Relaxed structures: P63mc AlN(10-10) on Fm-3m MgO(100)

4 cells of AlN(10-10) on 7 of MgO(100), with [1-210] along [011]; the film is strained by +4.2% and −4.6% in the plane and +0.4% along its normal. The learned potential PET-MAD placed the film on the substrate, for up to three pairs of terminations. DFT then relaxed up to 6 Å on each side of the interface, with the rest of the substrate held and the rest of the film rigid, and the same atoms of each slab alone.

The interface (56 Al, 63 Mg, 56 N and 63 O atoms), relaxed in r2SCAN+rVV10:
238
Lattice="2.9591 0 0 0 20.7135 0 0 0 50.4" pbc="T T F"
O 1.477 1.479 7.135
O 1.477 4.438 7.135
O 1.477 7.397 7.135
O 1.477 10.356 7.135
O 1.477 13.316 7.135
O 1.477 16.275 7.135
O 1.477 19.234 7.135
Mg 2.956 0 7.151
Mg 2.956 2.959 7.151
Mg 2.956 5.918 7.151
Mg 2.956 8.877 7.151
Mg 2.956 11.836 7.151
Mg 2.956 14.795 7.151
Mg 2.956 17.754 7.151
Mg 1.477 1.479 9.239
Mg 1.477 4.439 9.239
Mg 1.477 7.397 9.239
Mg 1.477 10.357 9.239
Mg 1.477 13.316 9.239
Mg 1.477 16.275 9.239
Mg 1.477 19.234 9.239
O 2.956 0 9.258
O 2.956 2.958 9.258
O 2.956 5.918 9.258
O 2.956 8.877 9.258
O 2.956 11.836 9.258
O 2.956 14.795 9.258
O 2.956 17.754 9.258
Mg 2.957 0 11.333
Mg 2.957 2.959 11.333
Mg 2.957 5.918 11.333
Mg 2.957 8.877 11.333
Mg 2.957 11.836 11.333
Mg 2.957 14.795 11.333
Mg 2.957 17.754 11.333
O 1.478 1.479 11.351
O 1.478 4.438 11.351
O 1.478 7.397 11.351
O 1.478 10.356 11.351
O 1.478 13.315 11.351
O 1.478 16.274 11.351
O 1.478 19.233 11.351
O 0 0 13.434
Mg 1.48 1.48 13.434
O 0 2.959 13.434
Mg 1.48 4.439 13.434
O 0 5.918 13.434
Mg 1.48 7.398 13.434
O 0 8.877 13.434
Mg 1.48 10.357 13.434
O 0 11.836 13.434
Mg 1.48 13.316 13.434
O 0 14.795 13.434
Mg 1.48 16.275 13.434
O 0 17.754 13.434
Mg 1.48 19.234 13.434
Mg 0 0 15.526
O 1.48 1.48 15.526
Mg 0 2.959 15.526
O 1.48 4.439 15.526
Mg 0 5.918 15.526
O 1.48 7.398 15.526
Mg 0 8.877 15.526
O 1.48 10.357 15.526
Mg 0 11.836 15.526
O 1.48 13.316 15.526
Mg 0 14.795 15.526
O 1.48 16.275 15.526
Mg 0 17.754 15.526
O 1.48 19.234 15.526
O 0 0 17.618
Mg 1.48 1.48 17.618
O 0 2.959 17.618
Mg 1.48 4.439 17.618
O 0 5.918 17.618
Mg 1.48 7.398 17.618
O 0 8.877 17.618
Mg 1.48 10.357 17.618
O 0 11.836 17.618
Mg 1.48 13.316 17.618
O 0 14.795 17.618
Mg 1.48 16.275 17.618
O 0 17.754 17.618
Mg 1.48 19.234 17.618
Mg 0.018 0.016 19.726
O 1.484 1.486 19.718
Mg 2.953 2.946 19.73
O 1.467 4.441 19.725
Mg 2.943 5.929 19.709
O 1.462 7.402 19.686
Mg 2.942 8.87 19.701
O 1.464 10.355 19.717
Mg 2.948 11.835 19.72
O 1.479 13.317 19.72
Mg 0.013 14.788 19.714
O 1.505 16.245 19.722
Mg 0.031 17.752 19.722
O 1.508 19.248 19.718
O 0.078 17.727 21.747
Mg 1.456 4.445 21.788
O 2.924 5.998 21.804
Mg 1.44 7.423 21.77
O 2.926 8.831 21.805
Mg 1.447 10.293 21.801
O 2.927 11.863 21.809
Mg 1.466 13.313 21.816
Mg 1.542 16.226 21.832
Mg 1.549 19.288 21.809
O 0.04 0.051 21.865
Mg 1.476 1.487 21.858
O 2.938 2.929 21.859
O 0.026 14.739 21.91
O 1.466 4.541 23.72
Mg 0.11 17.747 23.723
O 1.457 10.328 23.775
Mg 2.854 11.699 23.833
O 1.65 19.165 23.816
Mg 2.889 5.885 23.925
O 1.605 16.323 23.926
Mg 2.924 3.241 24.097
Mg 2.957 9.03 24.254
O 1.295 13.034 24.34
Mg 0.173 14.92 24.305
Mg 0.209 20.479 24.346
O 1.276 7.312 24.404
O 1.099 1.615 24.559
Al 0.929 12.871 26.226
Al 0.866 2.151 26.34
N 0.682 3.973 26.273
Al 0.93 7.444 26.292
N 0.708 9.271 26.292
N 0.684 14.693 26.34
N 0.676 19.748 26.353
Al 0.768 17.992 26.645
N 2.371 12.005 27.027
Al 2.187 4.695 27.099
N 2.376 6.656 27.114
Al 2.206 10.006 27.098
Al 2.175 15.251 27.226
N 2.32 1.512 27.259
N 2.24 17.177 27.275
Al 2.175 20.383 27.26
Al 2.286 7.408 28.916
N 2.237 9.359 28.921
Al 2.281 12.593 28.906
Al 2.261 2.266 28.989
N 2.224 4.165 28.959
N 2.22 14.531 28.972
N 2.211 19.69 29.023
Al 2.232 17.801 29.096
N 0.776 1.582 29.917
Al 0.752 4.834 29.869
N 0.797 6.769 29.879
Al 0.762 9.992 29.859
N 0.794 11.945 29.86
Al 0.744 15.151 29.9
N 0.752 17.092 29.931
Al 0.739 20.395 29.921
Al 0.762 2.245 31.673
N 0.763 4.172 31.661
Al 0.762 7.423 31.673
N 0.763 9.35 31.661
Al 0.762 12.601 31.673
N 0.763 14.528 31.661
Al 0.762 17.78 31.673
N 0.763 19.707 31.661
N 2.242 1.582 32.603
Al 2.242 4.834 32.591
N 2.242 6.761 32.603
Al 2.242 10.012 32.591
N 2.242 11.939 32.603
Al 2.242 15.191 32.591
N 2.242 17.117 32.603
Al 2.242 20.369 32.591
Al 2.242 2.245 34.37
N 2.242 4.172 34.358
Al 2.242 7.423 34.37
N 2.242 9.35 34.358
Al 2.242 12.601 34.37
N 2.242 14.528 34.358
Al 2.242 17.78 34.37
N 2.242 19.707 34.358
N 0.762 1.582 35.301
Al 0.762 4.834 35.289
N 0.762 6.761 35.301
Al 0.762 10.012 35.289
N 0.762 11.939 35.301
Al 0.762 15.191 35.289
N 0.762 17.117 35.301
Al 0.762 20.369 35.289
Al 0.762 2.245 37.068
N 0.763 4.172 37.056
Al 0.762 7.423 37.068
N 0.763 9.35 37.056
Al 0.762 12.601 37.068
N 0.763 14.528 37.056
Al 0.762 17.78 37.068
N 0.763 19.707 37.056
N 2.242 1.582 37.999
Al 2.242 4.834 37.987
N 2.242 6.761 37.999
Al 2.242 10.012 37.987
N 2.242 11.939 37.999
Al 2.242 15.191 37.987
N 2.242 17.117 37.999
Al 2.242 20.369 37.987
Al 2.242 2.232 39.772
N 2.241 4.164 39.758
Al 2.242 7.411 39.772
N 2.241 9.342 39.758
Al 2.242 12.589 39.772
N 2.241 14.52 39.758
Al 2.242 17.768 39.772
N 2.241 19.699 39.758
Al 0.761 4.851 40.643
Al 0.761 10.03 40.643
Al 0.761 15.208 40.643
Al 0.761 20.386 40.643
N 0.762 1.58 40.688
N 0.762 6.758 40.688
N 0.762 11.937 40.688
N 0.762 17.115 40.688
Al 0.761 2.208 42.543
N 0.761 4.137 42.477
Al 0.761 7.386 42.543
N 0.761 9.315 42.477
Al 0.761 12.565 42.543
N 0.761 14.494 42.477
Al 0.761 17.743 42.543
N 0.761 19.672 42.477
Al 2.241 4.974 43.133
Al 2.241 10.153 43.133
Al 2.241 15.331 43.133
Al 2.241 20.509 43.133
N 2.24 1.539 43.333
N 2.24 6.718 43.333
N 2.24 11.896 43.333
N 2.24 17.074 43.333

The strained slab of P63mc AlN(10-10) alone (56 Al and 56 N atoms), relaxed in r2SCAN+rVV10:
112
Lattice="2.9591 0 0 0 20.7135 0 0 0 30.24" pbc="T T F"
N 0.781 4.116 6.596
N 0.781 9.294 6.596
N 0.781 14.473 6.596
N 0.781 19.651 6.596
Al 0.781 2.375 6.81
Al 0.781 7.553 6.809
Al 0.781 12.732 6.809
Al 0.781 17.91 6.809
Al 2.26 4.782 7.39
Al 2.26 9.961 7.39
Al 2.26 15.139 7.39
Al 2.26 20.317 7.39
N 2.26 1.535 7.468
N 2.26 6.713 7.468
N 2.26 11.892 7.468
N 2.26 17.07 7.468
N 2.261 4.155 9.25
N 2.261 9.333 9.25
N 2.261 14.511 9.25
N 2.261 19.69 9.25
Al 2.261 2.244 9.294
Al 2.261 7.422 9.294
Al 2.261 12.601 9.294
Al 2.261 17.779 9.294
N 0.781 1.562 10.19
Al 0.781 4.805 10.167
N 0.781 6.741 10.19
Al 0.781 9.984 10.167
N 0.781 11.919 10.19
Al 0.781 15.162 10.167
N 0.781 17.097 10.19
Al 0.781 20.34 10.167
Al 0.782 2.23 11.963
N 0.782 4.157 11.95
Al 0.782 7.408 11.963
N 0.782 9.335 11.95
Al 0.782 12.587 11.963
N 0.782 14.514 11.95
Al 0.782 17.765 11.963
N 0.782 19.692 11.95
N 2.261 1.568 12.893
Al 2.261 4.819 12.881
N 2.261 6.746 12.893
Al 2.261 9.998 12.881
N 2.261 11.925 12.893
Al 2.261 15.176 12.881
N 2.261 17.103 12.893
Al 2.261 20.354 12.881
N 2.261 4.157 14.648
N 2.261 9.335 14.648
N 2.261 14.514 14.648
N 2.261 19.692 14.648
Al 2.261 2.23 14.66
Al 2.261 7.408 14.66
Al 2.261 12.587 14.66
Al 2.261 17.765 14.66
N 0.781 1.568 15.591
Al 0.782 4.819 15.579
N 0.781 6.746 15.591
Al 0.782 9.998 15.579
N 0.781 11.925 15.591
Al 0.782 15.176 15.579
N 0.781 17.103 15.591
Al 0.782 20.354 15.579
N 0.782 4.157 17.346
N 0.782 9.335 17.346
N 0.782 14.514 17.346
N 0.782 19.692 17.346
Al 0.782 2.23 17.358
Al 0.782 7.408 17.358
Al 0.782 12.587 17.358
Al 0.782 17.765 17.358
N 2.261 1.568 18.289
Al 2.261 4.819 18.277
N 2.261 6.746 18.289
Al 2.261 9.998 18.277
N 2.261 11.925 18.289
Al 2.261 15.176 18.277
N 2.261 17.103 18.289
Al 2.261 20.354 18.277
N 2.26 4.149 20.048
N 2.26 9.327 20.048
N 2.26 14.506 20.048
N 2.26 19.684 20.048
Al 2.261 2.218 20.062
Al 2.261 7.396 20.062
Al 2.261 12.575 20.062
Al 2.261 17.753 20.062
Al 0.781 4.837 20.932
Al 0.781 10.015 20.932
Al 0.781 15.193 20.932
Al 0.781 20.372 20.932
N 0.781 1.565 20.977
N 0.781 6.743 20.977
N 0.781 11.922 20.977
N 0.781 17.1 20.977
Al 0.781 2.193 22.833
N 0.781 4.122 22.767
Al 0.781 7.372 22.833
N 0.781 9.3 22.767
Al 0.781 12.55 22.833
N 0.781 14.479 22.767
Al 0.781 17.728 22.833
N 0.781 19.657 22.767
Al 2.26 4.96 23.423
Al 2.26 10.138 23.423
Al 2.26 15.316 23.423
Al 2.26 20.495 23.423
N 2.259 1.524 23.623
N 2.259 6.703 23.623
N 2.259 11.881 23.623
N 2.259 17.059 23.623
